Relaxed structures from a DFT study of Sn on N's site at the inversion domain boundary of the type IDB* on (10-10) in InN (P63mc)

They can include metastable forms and reference structures, such as a clean host or a free molecule. Learned potentials proposed many of the starting structures, and made any amorphous part.

A guest at one site (In144N143Sn, charge -1), relaxed in r2SCAN:
288
Lattice="10.6427 0 0 0 11.4441 0 0 0 36.9844" pbc="T T T"
N 3.608 3.577 0.799
N 10.579 3.577 0.799
In 3.607 0.012 0.904
In 7.094 0.028 0.948
In 10.581 0.012 0.904
N 7.094 3.559 0.95
N 3.602 9.307 0.91
N 7.094 9.295 0.944
N 10.585 9.307 0.91
In 0.029 5.748 0.959
In 3.516 5.748 0.959
In 7.094 5.724 0.969
In 1.772 2.734 1.595
N 1.772 0.571 1.88
N 1.772 6.631 1.88
In 1.772 8.781 1.916
N 5.329 0.738 1.975
N 8.858 0.738 1.975
In 5.298 2.913 1.992
In 8.889 2.913 1.992
N 5.309 6.407 1.986
N 8.878 6.407 1.986
In 5.328 8.577 1.975
In 8.859 8.577 1.975
In 5.368 0.014 4.011
In 8.82 0.014 4.011
In 1.773 0.136 4.033
Sn 1.773 3.689 4
In 1.773 6.286 4.034
N 5.367 9.309 4.002
N 8.821 9.309 4.003
N 1.773 9.352 4.029
N 5.387 3.586 4.05
N 8.801 3.586 4.05
In 5.288 5.756 4.06
In 8.899 5.756 4.06
N 3.615 0.565 5.128
N 10.573 0.566 5.128
N 7.094 0.725 5.095
In 7.094 2.892 5.098
N 7.094 6.418 5.07
N 3.622 6.636 5.117
N 10.566 6.636 5.117
In 7.094 8.575 5.061
In 3.592 8.784 5.091
In 10.596 8.784 5.091
In 3.812 2.726 5.268
In 10.376 2.726 5.268
In 7.094 0.019 7.142
In 7.094 5.744 7.125
In 3.556 5.751 7.089
In 10.633 5.751 7.089
N 7.094 9.296 7.117
In 3.556 0.009 7.216
In 10.633 0.009 7.216
N 7.094 3.577 7.166
N 3.548 9.31 7.19
N 10.641 9.31 7.19
N 3.623 3.589 7.258
N 10.566 3.589 7.258
N 1.773 0.728 8.148
In 1.773 2.935 8.127
N 1.773 6.378 8.116
N 5.324 6.407 8.135
N 8.865 6.407 8.135
In 1.773 8.58 8.126
In 5.333 8.602 8.13
In 8.856 8.602 8.13
N 5.342 0.703 8.174
N 8.847 0.702 8.174
In 5.369 2.917 8.244
In 8.82 2.917 8.244
In 5.329 0.635 10.326
In 8.861 0.635 10.326
In 1.774 0.681 10.3
N 1.774 2.88 10.309
In 1.774 6.351 10.273
In 5.321 6.372 10.286
In 8.868 6.372 10.286
N 1.774 8.557 10.294
N 5.323 8.58 10.3
N 8.866 8.58 10.3
N 5.338 2.837 10.389
N 8.851 2.837 10.389
In 0.003 3.538 11.301
In 3.544 3.538 11.301
N 3.549 5.7 11.296
N 7.095 5.706 11.306
N 10.641 5.7 11.296
In 7.095 9.242 11.291
In 0.006 9.25 11.271
In 3.541 9.25 11.271
N 0.01 11.416 11.303
N 3.537 11.416 11.303
N 7.095 11.402 11.332
In 7.095 3.544 11.355
In 0.002 0.681 13.345
In 3.545 0.681 13.345
In 0.001 6.408 13.336
In 3.547 6.408 13.336
In 7.095 6.406 13.349
N 0.001 8.573 13.338
N 3.547 8.573 13.338
In 7.095 0.681 13.363
N 0.003 2.847 13.36
N 3.544 2.847 13.36
N 7.095 2.844 13.399
N 7.095 8.569 13.354
In 1.774 3.542 14.366
In 5.312 3.541 14.375
In 8.878 3.541 14.375
N 1.774 5.712 14.358
N 5.317 5.711 14.362
N 8.873 5.711 14.362
In 1.774 9.262 14.35
In 5.318 9.262 14.354
In 8.873 9.262 14.354
N 1.774 11.43 14.366
N 5.316 11.43 14.369
N 8.874 11.43 14.369
In 1.774 0.684 16.404
In 5.319 0.683 16.408
In 8.872 0.683 16.408
N 1.774 2.852 16.417
N 5.318 2.851 16.424
N 8.873 2.851 16.424
In 1.774 6.407 16.399
In 5.32 6.407 16.402
In 8.871 6.407 16.402
N 1.774 8.575 16.404
N 5.32 8.575 16.408
N 8.871 8.575 16.407
In 0.003 3.546 17.43
In 3.545 3.546 17.43
In 7.095 3.545 17.426
N 0.002 5.715 17.425
N 3.546 5.715 17.425
N 7.095 5.715 17.423
In 0.002 9.267 17.42
In 3.547 9.267 17.42
In 7.095 9.267 17.419
N 0.002 11.435 17.428
N 3.546 11.435 17.428
N 7.095 11.436 17.426
In 0.001 0.685 19.469
In 3.547 0.685 19.469
In 7.095 0.686 19.468
N 0.001 2.854 19.476
N 3.547 2.854 19.476
N 7.095 2.854 19.473
In 0.001 6.409 19.466
In 3.547 6.409 19.466
In 7.095 6.408 19.465
N 0.001 8.577 19.469
N 3.547 8.577 19.469
N 7.095 8.577 19.468
In 1.774 3.549 20.487
In 5.322 3.548 20.485
In 8.869 3.548 20.485
N 1.774 5.717 20.486
N 5.322 5.717 20.485
N 8.869 5.717 20.485
In 1.774 9.27 20.484
In 5.322 9.27 20.483
In 8.869 9.27 20.483
N 1.774 11.438 20.488
N 5.322 11.438 20.487
N 8.869 11.438 20.487
In 1.774 0.685 22.533
In 5.321 0.685 22.533
In 8.869 0.685 22.533
N 1.774 2.854 22.531
N 5.321 2.854 22.531
N 8.869 2.854 22.531
In 1.774 6.408 22.532
In 5.321 6.408 22.531
In 8.869 6.408 22.531
N 1.774 8.577 22.53
N 5.321 8.577 22.529
N 8.869 8.577 22.529
In 0 3.552 23.54
In 3.547 3.552 23.54
In 7.095 3.552 23.539
N 0 5.717 23.546
N 3.547 5.717 23.546
N 7.095 5.717 23.545
In 0 9.274 23.541
In 3.547 9.274 23.541
In 7.095 9.274 23.54
N 0 11.439 23.547
N 3.547 11.439 23.547
N 7.095 11.439 23.547
In 0.001 0.681 25.602
In 3.546 0.681 25.602
In 7.095 0.681 25.603
N 0.002 2.844 25.581
N 3.545 2.844 25.581
N 7.095 2.844 25.581
In 0.001 6.405 25.601
In 3.546 6.405 25.601
In 7.095 6.405 25.6
N 0.001 8.568 25.584
N 3.546 8.568 25.584
N 7.095 8.568 25.584
N 1.773 0.003 26.586
N 5.32 0.003 26.582
N 8.869 0.003 26.582
In 1.773 3.523 26.58
In 5.319 3.524 26.573
In 8.87 3.524 26.573
N 1.773 5.728 26.586
N 5.321 5.729 26.581
N 8.869 5.729 26.581
In 1.773 9.241 26.585
In 5.32 9.241 26.582
In 8.869 9.241 26.582
In 1.773 0.021 28.748
In 5.318 0.02 28.744
In 8.871 0.02 28.744
N 1.773 3.539 28.732
N 5.316 3.538 28.723
N 8.872 3.538 28.723
In 1.773 5.744 28.75
In 5.319 5.744 28.745
In 8.869 5.744 28.745
N 1.773 9.259 28.74
N 5.318 9.259 28.736
N 8.87 9.259 28.736
N 3.547 0.699 29.736
N 7.094 0.698 29.725
N 10.642 0.699 29.736
In 3.547 2.863 29.718
In 7.094 2.861 29.699
In 10.641 2.863 29.718
N 3.547 6.421 29.739
N 7.094 6.422 29.731
N 10.641 6.421 29.739
In -0.001 8.584 29.733
In 3.546 8.584 29.733
In 7.094 8.584 29.724
N 7.094 3.561 31.732
N 3.551 3.555 31.762
N 10.637 3.555 31.762
In 3.548 5.721 31.796
In 7.094 5.723 31.786
In 10.639 5.721 31.796
N 3.546 9.275 31.78
N 7.094 9.273 31.77
N 10.642 9.275 31.78
In 3.547 11.44 31.79
In 7.094 11.437 31.776
In 10.641 11.44 31.79
N 1.772 0.694 32.793
N 5.326 0.696 32.784
N 8.862 0.696 32.784
In 1.772 2.865 32.773
In 5.338 2.867 32.766
In 8.85 2.867 32.766
N 1.772 6.42 32.797
N 5.324 6.42 32.798
N 8.864 6.42 32.798
In 1.772 8.589 32.809
In 5.323 8.587 32.801
In 8.864 8.587 32.801
In 5.332 0.003 34.838
In 8.855 0.003 34.838
N 1.772 3.562 34.807
N 5.366 3.572 34.788
N 8.821 3.572 34.788
N 5.327 9.28 34.84
N 8.86 9.28 34.84
In 1.772 0.007 34.853
In 1.772 5.733 34.856
In 5.329 5.736 34.86
In 8.858 5.736 34.86
N 1.772 9.282 34.852
N 3.558 0.711 35.837
N 10.629 0.711 35.837
In 3.59 2.882 35.77
In 10.597 2.882 35.77
N 7.094 0.703 35.872
In 7.094 2.879 35.889
N 3.55 6.42 35.867
N 7.094 6.427 35.894
N 10.637 6.42 35.867
In 3.553 8.584 35.869
In 7.094 8.597 35.89
In 10.634 8.584 35.869

A guest at one site (In144N143Sn, charge -1), relaxed in r2SCAN:
288
Lattice="10.6427 0 0 0 11.4441 0 0 0 36.9844" pbc="T T T"
In 3.815 11.311 0.758
In 10.381 11.311 0.758
In 7.098 0.025 0.924
N 3.626 3.761 0.905
N 10.57 3.761 0.905
In 3.595 5.911 0.928
In 10.601 5.91 0.929
N 3.618 9.147 0.9
N 10.578 9.147 0.9
N 7.098 9.299 0.933
N 7.098 3.547 0.951
In 7.098 5.707 0.957
N 5.392 0.714 1.98
N 8.804 0.714 1.98
Sn 1.777 0.81 2.043
In 5.294 2.883 1.965
In 8.902 2.883 1.965
In 1.777 3.408 1.99
N 5.369 6.434 2.023
N 8.827 6.434 2.023
N 1.777 6.478 1.998
In 5.371 8.583 2.014
In 8.825 8.583 2.014
In 1.777 8.708 1.996
In 5.3 0.039 4.037
In 8.893 0.039 4.038
N 5.312 3.532 4.04
N 8.881 3.533 4.04
N 5.332 9.307 4.049
N 8.862 9.307 4.05
N 1.775 3.754 4.146
In 5.331 5.703 4.052
In 8.862 5.703 4.052
In 1.775 5.905 4.112
N 1.775 9.142 4.149
In 1.775 11.303 4.449
N 7.097 0.683 5.076
In 7.097 2.844 5.051
In 0.032 2.868 5.062
In 3.519 2.868 5.062
N 3.605 6.428 5.118
N 7.097 6.416 5.083
N 10.589 6.427 5.118
In 3.611 8.574 5.114
In 7.097 8.59 5.067
In 10.583 8.574 5.114
N 3.614 0.701 5.234
N 10.579 0.701 5.234
In 7.095 0.002 7.126
N 3.552 3.55 7.142
N 7.095 3.556 7.114
N 10.639 3.55 7.142
In 7.096 5.72 7.13
N 7.095 9.278 7.127
In 3.555 5.708 7.152
In 10.636 5.708 7.152
N 3.56 9.287 7.165
N 10.631 9.287 7.165
In 3.592 0.006 7.255
In 10.6 0.006 7.255
In 1.774 2.879 8.13
In 5.331 2.879 8.128
In 8.86 2.879 8.128
N 1.774 6.396 8.134
N 5.33 6.39 8.148
N 8.862 6.39 8.148
In 1.774 8.6 8.124
In 5.335 8.594 8.139
In 8.856 8.594 8.139
N 1.774 0.669 8.181
N 5.37 0.679 8.198
N 8.821 0.679 8.197
In 1.772 0.674 10.328
In 5.337 0.677 10.335
In 8.851 0.677 10.334
N 1.772 2.878 10.302
N 5.322 2.883 10.302
N 8.865 2.883 10.302
In 1.772 6.384 10.29
In 5.323 6.377 10.299
In 8.865 6.377 10.299
N 1.772 8.591 10.294
N 5.324 8.585 10.304
N 8.863 8.585 10.304
In 3.547 3.552 11.28
In 7.094 3.553 11.288
In 10.641 3.552 11.28
N 0.001 5.715 11.3
N 3.544 5.715 11.3
N 7.094 5.713 11.311
In 3.547 9.269 11.274
In 7.094 9.266 11.289
In 10.64 9.269 11.274
N 3.552 11.433 11.313
N 7.094 11.427 11.342
N 10.636 11.433 11.313
N 3.546 2.862 13.341
N 7.093 2.863 13.348
N 10.64 2.862 13.341
In 3.545 6.421 13.34
In 7.093 6.419 13.348
In 10.641 6.421 13.339
N 3.546 8.586 13.337
N 7.093 8.583 13.349
N 10.641 8.586 13.337
In 3.547 0.696 13.351
In 7.093 0.698 13.369
In 10.64 0.696 13.351
In 1.772 9.275 14.349
N 1.772 0 14.363
N 5.316 -0.001 14.372
N 8.871 -0.001 14.372
In 1.772 3.554 14.351
In 5.317 3.554 14.354
In 8.869 3.554 14.354
N 1.772 5.723 14.357
N 5.317 5.723 14.36
N 8.87 5.723 14.36
In 5.317 9.275 14.353
In 8.869 9.275 14.353
In 1.771 0.695 16.403
In 5.317 0.695 16.409
In 8.868 0.695 16.409
N 1.772 2.863 16.403
N 5.319 2.864 16.406
N 8.867 2.864 16.406
In 1.772 6.417 16.399
In 5.318 6.416 16.401
In 8.868 6.416 16.401
N 1.772 8.585 16.4
N 5.318 8.584 16.404
N 8.867 8.584 16.404
N 0 0.001 17.424
N 3.543 0.001 17.424
N 7.093 0.001 17.424
In 3.544 3.555 17.419
In 7.093 3.555 17.419
In 10.641 3.555 17.419
N 3.544 5.724 17.42
N 7.093 5.724 17.42
N 10.641 5.724 17.42
In 3.544 9.276 17.417
In 7.093 9.276 17.417
In 10.641 9.276 17.417
In 3.545 0.693 19.465
In 7.093 0.693 19.466
In 10.641 0.693 19.465
N 3.546 2.862 19.465
N 7.093 2.862 19.465
N 10.641 2.862 19.465
In 3.546 6.415 19.464
In 7.093 6.415 19.464
In 10.641 6.415 19.464
N 3.546 8.583 19.463
N 7.093 8.583 19.464
N 10.641 8.583 19.463
N 1.772 -0.001 20.48
N 5.319 0 20.481
N 8.867 0 20.481
In 1.772 3.554 20.481
In 5.319 3.554 20.481
In 8.867 3.554 20.482
N 1.772 5.722 20.481
N 5.319 5.722 20.481
N 8.867 5.722 20.481
In 1.772 9.275 20.479
In 5.319 9.275 20.479
In 8.867 9.275 20.479
In 1.773 0.689 22.525
In 5.32 0.689 22.527
In 8.868 0.689 22.527
N 1.773 2.858 22.525
N 5.32 2.858 22.526
N 8.868 2.858 22.526
In 1.773 6.41 22.528
In 5.32 6.41 22.529
In 8.868 6.41 22.529
N 1.773 8.579 22.522
N 5.32 8.579 22.523
N 8.868 8.579 22.523
In -0.001 3.554 23.538
In 3.546 3.554 23.538
In 7.094 3.553 23.539
N -0.001 5.719 23.541
N 3.546 5.719 23.541
N 7.094 5.718 23.542
In 0 9.275 23.535
In 3.546 9.275 23.535
In 7.094 9.276 23.535
N 0 11.44 23.536
N 3.546 11.44 23.536
N 7.094 11.441 23.538
In 0.003 0.683 25.591
In 3.545 0.683 25.591
In 7.095 0.682 25.594
N 0.002 2.846 25.581
N 3.546 2.846 25.581
N 7.095 2.846 25.582
In 0.001 6.402 25.599
In 3.546 6.402 25.599
In 7.095 6.402 25.6
N 0.002 8.564 25.575
N 3.546 8.564 25.575
N 7.095 8.564 25.576
N 1.774 0.001 26.571
N 5.318 0 26.563
N 8.872 0 26.563
In 1.774 3.52 26.585
In 5.32 3.519 26.582
In 8.871 3.519 26.582
N 1.774 5.726 26.583
N 5.32 5.725 26.579
N 8.87 5.725 26.579
In 1.774 9.24 26.577
In 5.32 9.24 26.571
In 8.871 9.24 26.571
In 1.776 0.025 28.733
In 5.314 0.026 28.723
In 8.88 0.026 28.723
N 1.776 3.541 28.738
N 5.318 3.541 28.735
N 8.876 3.541 28.735
In 1.776 5.745 28.748
In 5.32 5.744 28.743
In 8.875 5.744 28.743
N 1.776 9.262 28.73
N 5.319 9.263 28.724
N 8.875 9.263 28.724
N 0.005 0.702 29.72
N 3.547 0.702 29.72
N 7.097 0.708 29.678
In 0.004 2.865 29.734
In 3.548 2.865 29.734
In 7.097 2.868 29.721
N 0.002 6.424 29.737
N 3.549 6.424 29.737
N 7.097 6.421 29.724
In 0.002 8.587 29.722
In 3.549 8.587 29.722
In 7.097 8.582 29.704
N 7.098 9.273 31.748
In 7.098 11.439 31.716
In 0.009 0 31.775
In 3.544 0 31.775
N 0.008 3.556 31.781
N 3.545 3.556 31.781
N 7.098 3.558 31.766
In 0.004 5.721 31.793
In 3.549 5.721 31.793
In 7.098 5.719 31.779
N 0.001 9.276 31.769
N 3.552 9.276 31.769
N 5.342 0.707 32.717
N 8.854 0.707 32.717
N 1.777 0.695 32.785
In 1.777 2.862 32.819
In 5.326 2.873 32.799
In 8.87 2.873 32.799
N 1.777 6.42 32.799
N 5.329 6.414 32.792
N 8.867 6.414 32.793
In 1.777 8.593 32.795
In 5.333 8.581 32.781
In 8.864 8.581 32.781
In 5.372 0.011 34.751
In 8.825 0.011 34.751
N 5.328 3.554 34.843
N 8.869 3.554 34.843
In 5.335 5.717 34.849
In 8.862 5.717 34.85
N 1.777 9.311 34.83
N 5.346 9.286 34.817
N 8.851 9.286 34.817
In 1.777 0.039 34.862
N 1.777 3.535 34.868
In 1.777 5.703 34.851
N 3.626 0.711 35.752
N 7.098 0.699 35.844
N 10.571 0.711 35.752
N 0.001 6.435 35.82
N 3.553 6.435 35.82
In 3.557 8.583 35.808
In 10.64 8.583 35.808
In 3.56 2.883 35.919
In 7.098 2.873 35.884
In 10.637 2.883 35.919
N 7.098 6.418 35.888
In 7.098 8.588 35.88

A guest at one site (In144N143Sn, charge -1), relaxed in r2SCAN:
288
Lattice="10.6427 0 0 0 11.4441 0 0 0 36.9844" pbc="T T T"
In 3.6 0 0.941
In 7.053 -0.001 0.94
Sn 0.006 3.672 0.92
N 3.598 9.294 0.935
N 7.055 9.294 0.935
In 0.005 0.123 0.961
N 3.621 3.573 0.977
N 7.032 3.573 0.977
In 3.522 5.743 0.991
In 7.131 5.743 0.991
In 0.005 6.27 0.966
N 0.005 9.338 0.961
N 5.327 0.713 2.024
In 5.327 2.883 2.033
N 5.327 6.405 2.006
In 5.327 8.565 2
In 1.824 8.77 2.029
In 8.829 8.77 2.028
N 1.847 0.56 2.057
N 8.806 0.56 2.057
N 1.855 6.62 2.051
N 8.799 6.62 2.051
In 2.045 2.724 2.198
In 8.609 2.724 2.198
In 1.788 5.74 4.022
In 8.865 5.74 4.022
In 5.327 0.002 4.063
N 5.327 3.557 4.099
In 5.327 5.731 4.058
N 1.781 9.293 4.122
N 5.327 9.275 4.054
N 8.872 9.293 4.122
In 1.786 11.442 4.135
In 8.868 11.442 4.135
N 1.855 3.568 4.19
N 8.798 3.568 4.191
N 0.005 0.722 5.111
N 3.575 0.697 5.126
N 7.078 0.697 5.126
In 0.005 2.891 5.073
N 0.005 6.39 5.071
N 3.556 6.41 5.097
N 7.097 6.41 5.097
In 0.005 8.555 5.084
In 3.563 8.57 5.086
In 7.09 8.57 5.086
In 3.601 2.863 5.186
In 7.052 2.863 5.186
In 0.005 5.717 7.125
In 3.553 5.73 7.145
In 7.099 5.73 7.145
N 0.005 9.283 7.136
N 3.558 9.276 7.144
N 7.095 9.277 7.144
In 0.005 0.005 7.153
N 0.005 3.557 7.151
N 3.57 3.571 7.222
N 7.083 3.571 7.222
In 3.562 11.438 7.168
In 7.091 11.438 7.168
N 1.781 0.673 8.148
N 8.872 0.673 8.148
In 1.771 2.882 8.146
In 8.881 2.882 8.146
N 1.773 6.399 8.132
N 5.326 6.401 8.145
N 8.88 6.399 8.132
In 1.777 8.602 8.126
In 5.326 8.6 8.14
In 8.876 8.602 8.126
N 5.326 0.673 8.174
In 5.326 2.884 8.209
In 1.778 0.647 10.301
In 5.326 0.634 10.324
In 8.874 0.647 10.301
N 1.776 2.851 10.312
N 8.876 2.851 10.312
In 1.776 6.369 10.284
In 5.326 6.37 10.296
In 8.875 6.369 10.284
N 1.778 8.576 10.293
N 5.326 8.577 10.306
N 8.874 8.576 10.293
N 5.326 2.837 10.359
In 0.004 3.533 11.287
In 3.544 3.533 11.296
In 7.108 3.533 11.296
N 0.004 5.696 11.294
N 3.548 5.697 11.296
N 7.103 5.697 11.296
In 3.548 9.248 11.281
In 7.104 9.248 11.281
In 0.004 9.252 11.275
N 0.004 11.415 11.301
N 3.544 11.41 11.31
N 7.107 11.41 11.31
In 0.004 0.68 13.341
In 3.549 0.68 13.347
In 7.102 0.68 13.347
N 0.004 2.845 13.346
In 0.004 6.403 13.335
In 3.55 6.402 13.338
In 7.101 6.402 13.338
N 0.004 8.568 13.336
N 3.551 8.566 13.341
N 7.1 8.566 13.341
N 3.548 2.845 13.353
N 7.103 2.845 13.353
In 1.777 9.259 14.349
In 5.325 9.259 14.349
In 8.874 9.259 14.349
In 1.775 3.538 14.357
In 5.325 3.537 14.354
In 8.876 3.538 14.357
N 1.776 5.707 14.354
N 5.325 5.706 14.353
N 8.875 5.707 14.354
N 1.775 11.427 14.36
N 5.325 11.428 14.358
N 8.875 11.427 14.36
In 1.777 0.68 16.4
In 5.325 0.68 16.4
In 8.874 0.68 16.4
N 1.777 2.848 16.405
N 5.325 2.848 16.403
N 8.874 2.848 16.405
In 1.777 6.403 16.396
In 5.325 6.402 16.395
In 8.873 6.403 16.396
N 1.777 8.571 16.4
N 5.325 8.57 16.399
N 8.873 8.571 16.4
In 0.004 3.542 17.418
In 3.552 3.541 17.416
In 7.099 3.541 17.416
N 0.004 5.711 17.416
N 3.551 5.71 17.415
N 7.099 5.71 17.415
In 0.004 9.263 17.415
In 3.551 9.263 17.414
In 7.099 9.263 17.414
N 0.004 11.431 17.419
N 3.551 11.431 17.418
N 7.099 11.431 17.418
In 0.004 0.681 19.462
In 3.551 0.681 19.462
In 7.099 0.681 19.462
N 0.004 2.849 19.461
N 3.551 2.849 19.461
N 7.099 2.849 19.461
In 0.004 6.404 19.46
In 3.551 6.403 19.459
In 7.099 6.403 19.459
N 0.004 8.572 19.461
N 3.551 8.572 19.46
N 7.099 8.572 19.46
In 1.777 3.543 20.476
In 5.325 3.543 20.475
In 8.873 3.543 20.476
N 1.777 5.712 20.476
N 5.325 5.712 20.476
N 8.873 5.712 20.476
In 1.777 9.265 20.478
In 5.325 9.264 20.477
In 8.873 9.265 20.478
N 1.778 11.433 20.478
N 5.325 11.433 20.477
N 8.873 11.433 20.478
In 1.777 0.679 22.526
In 5.325 0.679 22.526
In 8.874 0.679 22.526
N 1.775 2.848 22.517
N 5.325 2.848 22.517
N 8.875 2.848 22.517
In 1.776 6.402 22.525
In 5.325 6.402 22.525
In 8.874 6.402 22.525
N 1.776 8.571 22.521
N 5.325 8.571 22.521
N 8.874 8.571 22.521
In 0.004 3.545 23.532
In 3.549 3.545 23.526
In 7.101 3.545 23.526
N 0.004 5.711 23.539
N 3.551 5.711 23.535
N 7.1 5.71 23.535
In 0.004 9.267 23.537
In 3.55 9.268 23.534
In 7.1 9.268 23.534
N 0.004 11.433 23.54
N 3.551 11.432 23.537
N 7.1 11.432 23.537
In 0.004 0.673 25.6
In 3.55 0.673 25.595
In 7.101 0.673 25.595
N 0.004 2.837 25.573
N 3.548 2.836 25.564
N 7.103 2.836 25.564
In 0.004 6.397 25.599
In 3.549 6.399 25.593
In 7.102 6.399 25.593
N 0.004 8.56 25.578
N 3.548 8.561 25.574
N 7.102 8.561 25.574
In 5.325 3.521 26.547
In 1.779 3.517 26.568
In 8.872 3.517 26.568
N 1.778 5.722 26.579
N 5.325 5.727 26.568
N 8.872 5.722 26.579
In 1.777 9.232 26.582
In 5.325 9.229 26.572
In 8.874 9.232 26.582
N 1.778 11.439 26.579
N 5.325 11.435 26.568
N 8.873 11.439 26.579
In 1.778 0.009 28.744
In 5.326 0.005 28.731
In 8.873 0.009 28.744
N 1.783 3.527 28.717
N 5.326 3.53 28.687
N 8.869 3.527 28.717
In 1.78 5.733 28.746
In 5.326 5.733 28.735
In 8.871 5.733 28.746
N 1.778 9.249 28.735
N 5.326 9.246 28.724
N 8.873 9.249 28.735
N 0.004 0.687 29.731
N 3.557 0.688 29.722
N 7.094 0.688 29.722
In 0.004 2.851 29.696
In 3.569 2.851 29.689
In 7.083 2.851 29.689
N 0.004 6.412 29.732
N 3.556 6.411 29.733
N 7.095 6.411 29.733
In 0.004 8.575 29.732
In 3.555 8.572 29.725
In 7.096 8.572 29.725
N 0.005 3.546 31.736
N 3.599 3.556 31.717
N 7.053 3.556 31.717
In 0.005 5.713 31.793
In 3.561 5.717 31.796
In 7.091 5.717 31.796
N 0.005 9.265 31.782
N 3.56 9.262 31.77
N 7.092 9.262 31.77
In 0.005 11.431 31.791
In 3.565 11.427 31.776
In 7.087 11.427 31.776
In 1.823 2.867 32.696
In 8.829 2.867 32.696
N 1.79 0.696 32.768
N 5.326 0.688 32.803
N 8.862 0.696 32.768
In 5.326 2.864 32.816
N 1.783 6.405 32.797
N 5.326 6.411 32.825
N 8.869 6.405 32.797
In 1.786 8.569 32.798
In 5.326 8.582 32.819
In 8.866 8.569 32.798
N 1.842 3.562 34.71
N 8.81 3.562 34.711
N 1.835 9.291 34.824
N 8.818 9.291 34.824
In 1.84 11.44 34.819
In 8.813 11.44 34.819
In 5.326 0.013 34.864
N 5.326 3.544 34.863
In 1.748 5.733 34.875
In 5.326 5.708 34.885
In 8.904 5.733 34.875
N 5.326 9.28 34.859
In 0.005 2.718 35.501
N 0.005 0.556 35.793
N 0.005 6.617 35.796
In 0.005 8.767 35.832
N 3.561 0.724 35.89
N 7.091 0.724 35.89
In 3.531 2.899 35.905
In 7.122 2.899 35.905
N 3.542 6.393 35.902
N 7.11 6.393 35.902
In 3.561 8.564 35.891
In 7.092 8.563 35.891
